Relaxed structures: P-3m1 Rb2PtC2(10-10) on C2/c BiVO4(010)

1 cell of Rb2PtC2(10-10) on 1 of BiVO4(010), with [0001] along [001]; the film is strained by −1.5% and −4.4% in the plane and +3.5% along its normal. The learned potential PET-MAD placed the film on the substrate, for up to three pairs of terminations. DFT then relaxed up to 6 Å on each side of the interface, with the rest of the substrate held and the rest of the film rigid, and the same atoms of each slab alone.

The interface (8 Bi, 10 C, 32 O, 5 Pt, 10 Rb and 8 V atoms), relaxed in r2SCAN+rVV10:
73
Lattice="5.1104 0 0 0.0016 5.1177 0 0 0 60.48" pbc="T T F"
O 2.406 1.825 6.818
O 0.123 3.327 6.847
V 1.275 2.559 7.774
Bi 3.843 5.098 7.805
O 0.452 1.229 8.659
O 2.111 3.873 8.671
O 3.075 1.259 9.616
O 4.592 3.86 9.617
Bi 1.28 0.001 10.52
V 3.83 2.558 10.516
O 5.068 1.871 11.456
O 2.597 3.245 11.461
O 2.556 0.724 12.547
O 0.001 4.394 12.547
V 3.833 0 13.464
Bi 1.278 2.559 13.469
O 4.546 1.271 14.385
O 3.121 3.847 14.385
O 1.991 1.271 15.453
O 0.566 3.847 15.453
V 1.278 0 16.375
Bi 3.834 2.559 16.37
O 0.001 0.724 17.291
O 2.556 4.394 17.291
O 2.555 1.835 18.33
O 0.001 3.282 18.33
V 1.278 2.559 19.246
Bi 3.833 0 19.251
O 0.565 1.288 20.168
O 1.992 3.83 20.168
O 3.12 1.288 21.235
O 4.547 3.829 21.235
Bi 1.278 0 22.152
V 3.834 2.559 22.157
O 0 1.835 23.073
O 2.557 3.282 23.073
O 2.573 0.697 24.185
O 5.084 4.424 24.164
Bi 1.271 2.562 25.038
V 3.841 0.012 25.103
O 4.566 1.333 25.995
O 3.072 3.812 26.014
O 2.044 1.373 27.041
O 0.448 3.886 26.967
Bi 3.809 2.651 27.754
V 1.295 0.01 27.906
O 2.523 4.323 28.768
O 0.213 0.653 28.971
Rb 3.424 0.309 31.217
C 1.763 2.885 32.983
C 3.027 2.884 33.032
Pt 4.951 2.886 33.018
Rb 1.393 0.328 34.592
Rb 3.63 2.886 36.162
Pt 0.115 0.327 37.781
C 2.039 0.326 37.767
C 3.301 0.327 37.793
Rb 1.581 2.885 39.417
Rb 3.761 0.327 40.942
Pt 0.116 2.886 42.579
C 2.04 2.885 42.565
C 3.302 2.886 42.591
Rb 1.58 0.326 44.215
Rb 3.762 2.886 45.74
Pt 0.115 0.327 47.377
C 2.039 0.326 47.363
C 3.301 0.327 47.389
Rb 1.653 2.886 49.001
Rb 3.942 0.321 50.467
Pt 0.184 2.875 52.143
C 2.112 2.877 52.074
C 3.369 2.878 52.118
Rb 2.117 0.323 53.644

The strained slab of P-3m1 Rb2PtC2(10-10) alone (10 C, 5 Pt and 10 Rb atoms), relaxed in r2SCAN+rVV10:
25
Lattice="5.1104 0 0 0.0016 5.1177 0 0 0 35.84" pbc="T T F"
Rb 3.297 0.334 6.823
Pt 0.034 2.892 8.311
C 1.958 2.893 8.312
C 3.22 2.893 8.363
Rb 1.41 0.332 9.999
Rb 3.679 2.883 11.484
Pt 0.123 0.323 13.122
C 2.047 0.322 13.108
C 3.309 0.323 13.134
Rb 1.588 2.881 14.758
Rb 3.769 0.322 16.283
Pt 0.124 2.882 17.92
C 2.048 2.881 17.906
C 3.31 2.881 17.932
Rb 1.587 0.322 19.556
Rb 3.769 2.881 21.081
Pt 0.123 0.323 22.718
C 2.047 0.322 22.704
C 3.309 0.323 22.73
Rb 1.661 2.881 24.342
Rb 3.95 0.317 25.808
C 2.119 2.873 27.415
Pt 0.192 2.87 27.483
C 3.377 2.874 27.459
Rb 2.124 0.318 28.985

The interface (8 Bi, 10 C, 32 O, 5 Pt, 10 Rb and 8 V atoms), relaxed in r2SCAN+rVV10:
73
Lattice="5.1104 0 0 0.0016 5.1177 0 0 0 60.48" pbc="T T F"
O 2.017 1.145 6.711
O 0.517 3.979 6.716
V 1.276 0.001 7.653
Bi 3.841 2.563 7.687
O 2.606 4.291 8.539
O 5.075 0.831 8.559
O 2.585 1.801 9.498
O 5.09 3.321 9.492
V 1.279 2.558 10.394
Bi 3.837 5.117 10.396
O 0.594 1.327 11.34
O 1.96 3.794 11.334
O 3.12 1.288 12.442
O 4.547 3.829 12.442
Bi 1.278 0 13.359
V 3.834 2.559 13.364
O 0 1.835 14.28
O 2.557 3.282 14.28
O 2.556 0.724 15.318
O 0.001 4.394 15.318
V 3.833 0 16.234
Bi 1.278 2.559 16.239
O 4.546 1.271 17.156
O 3.121 3.847 17.156
O 1.991 1.271 18.224
O 0.566 3.847 18.224
V 1.278 0 19.146
Bi 3.834 2.559 19.141
O 0.001 0.724 20.062
O 2.556 4.394 20.062
O 2.555 1.835 21.1
O 0.001 3.282 21.1
Bi 3.833 0 22.022
V 1.278 2.559 22.017
O 0.565 1.288 22.938
O 1.992 3.83 22.938
O 3.141 1.314 24.069
O 4.52 3.802 24.059
Bi 1.277 0.004 24.923
V 3.823 2.568 25.003
O 0.033 1.797 25.91
O 2.507 3.329 25.894
O 5.106 4.293 26.846
O 2.499 0.826 26.86
Bi 1.226 2.557 27.646
V 3.83 0.034 27.741
O 4.612 1.2 28.678
O 3.116 4.078 28.776
Rb 3.674 0.384 31.3
Pt 0.173 2.954 33.109
C 2.095 2.955 33.078
C 3.36 2.953 33.128
Rb 1.72 0.4 34.695
Rb 3.965 2.967 36.26
Pt 0.446 0.41 37.88
C 2.37 0.409 37.867
C 3.632 0.41 37.892
Rb 1.911 2.968 39.516
Rb 4.092 0.41 41.041
Pt 0.447 2.969 42.678
C 2.371 2.968 42.665
C 3.633 2.969 42.69
Rb 1.911 0.41 44.314
Rb 4.093 2.969 45.839
Pt 0.446 0.41 47.476
C 2.37 0.409 47.463
C 3.632 0.41 47.489
Rb 1.984 2.969 49.1
Rb 4.272 0.405 50.566
Pt 0.515 2.958 52.242
C 2.442 2.961 52.173
C 3.7 2.961 52.217
Rb 2.447 0.406 53.743
